Relaxed surfaces of HfNpC2 (R-3m)

Miller indices refer to the conventional cell with roughly a = 3.4 Å, c = 17.0 Å. A slab's termination, or an adsorbate's site, needn't be the most stable one. Unless it was free, the lattice is the bulk crystal's, which may come from another functional.

A (10-14) slab (12 C, 6 Hf and 6 Np atoms), relaxed in RPBE:
24
Lattice="3.3735 0 0 0 13.8411 0 0 0 20.1991" pbc="T T F"
Np 1.687 1.419 7.606
Np 1.687 8.34 7.606
C 0 3.269 7.799
C 0 6.597 7.765
C 0 10.189 7.799
C 0 13.517 7.765
Hf 1.687 4.936 7.873
Hf 1.687 11.856 7.873
C 1.687 1.33 10.091
Np 0 3.118 10.1
C 1.687 4.905 10.108
Hf 0 6.578 10.1
C 1.687 8.251 10.091
Np 0 10.038 10.1
C 1.687 11.826 10.108
Hf 0 13.498 10.1
Hf 1.687 1.299 12.326
Hf 1.687 8.22 12.326
C 0 2.966 12.4
C 0 6.559 12.434
C 0 9.887 12.4
C 0 13.48 12.434
Np 1.687 4.816 12.593
Np 1.687 11.736 12.593

A (10-14) slab with N added as an adsorbate (24 C, 12 Hf, 1 N and 12 Np atoms, net moment 0.5 μB), relaxed in RPBE with the first 32 atoms held:
49
Lattice="6.747 0 0 0 13.8411 0 0 0 20.1991" pbc="T T F"
Np 1.687 1.419 6.356
Np 5.06 1.419 6.356
Np 1.687 8.34 6.356
Np 5.06 8.34 6.356
C 0 3.269 6.549
C 3.374 3.269 6.549
C 0 6.597 6.515
C 3.374 6.597 6.515
C 0 10.189 6.549
C 3.374 10.189 6.549
C 0 13.517 6.515
C 3.374 13.517 6.515
Hf 1.687 4.936 6.623
Hf 5.06 4.936 6.623
Hf 1.687 11.856 6.623
Hf 5.06 11.856 6.623
C 1.687 1.33 8.841
C 5.06 1.33 8.841
Np 0 3.118 8.85
Np 3.374 3.118 8.85
Hf 0 6.578 8.85
Hf 3.374 6.578 8.85
C 1.687 8.251 8.841
C 5.06 8.251 8.841
Np 0 10.038 8.85
Np 3.374 10.038 8.85
Hf 0 13.498 8.85
Hf 3.374 13.498 8.85
C 1.687 4.905 8.858
C 5.06 4.905 8.858
C 1.687 11.826 8.858
C 5.06 11.826 8.858
C 0.001 9.88 11.033
Hf 1.688 1.299 11.08
Hf 5.059 1.299 11.08
C 0 2.965 11.143
C 3.373 2.962 11.145
Hf 1.685 8.215 11.122
Hf 5.063 8.215 11.122
C 3.375 9.881 11.142
C 0 6.517 11.162
C 3.374 6.567 11.2
C -0.001 13.477 11.195
C 3.375 13.487 11.18
Np 1.691 4.814 11.346
Np 5.057 4.815 11.346
Np 1.699 11.743 11.357
Np 5.05 11.746 11.356
N 0.009 9.586 12.324

A (10-14) slab with N added as an adsorbate (24 C, 12 Hf, 1 N and 12 Np atoms, net moment 0.7 μB), relaxed in RPBE with the first 32 atoms held:
49
Lattice="6.747 0 0 0 13.8411 0 0 0 20.1991" pbc="T T F"
Np 1.687 1.419 6.356
Np 5.06 1.419 6.356
Np 1.687 8.34 6.356
Np 5.06 8.34 6.356
C 0 3.269 6.549
C 3.374 3.269 6.549
C 0 6.597 6.515
C 3.374 6.597 6.515
C 0 10.189 6.549
C 3.374 10.189 6.549
C 0 13.517 6.515
C 3.374 13.517 6.515
Hf 1.687 4.936 6.623
Hf 5.06 4.936 6.623
Hf 1.687 11.856 6.623
Hf 5.06 11.856 6.623
C 1.687 1.33 8.841
C 5.06 1.33 8.841
Np 0 3.118 8.85
Np 3.374 3.118 8.85
Hf 0 6.578 8.85
Hf 3.374 6.578 8.85
C 1.687 8.251 8.841
C 5.06 8.251 8.841
Np 0 10.038 8.85
Np 3.374 10.038 8.85
Hf 0 13.498 8.85
Hf 3.374 13.498 8.85
C 1.687 4.905 8.858
C 5.06 4.905 8.858
C 1.687 11.826 8.858
C 5.06 11.826 8.858
Hf 1.723 1.289 11.072
Hf 5.024 1.289 11.073
C 0 2.996 11.109
C 3.373 2.95 11.142
Hf 1.688 8.228 11.078
Hf 5.059 8.228 11.078
C 0 9.902 11.146
C 0 6.573 11.189
C 3.373 6.596 11.178
C 3.374 9.909 11.151
C 0 13.489 11.196
C 3.374 13.499 11.172
Np 1.685 4.838 11.367
Np 5.062 4.838 11.367
Np 1.684 11.74 11.35
Np 5.064 11.74 11.35
N 6.746 3.407 12.384
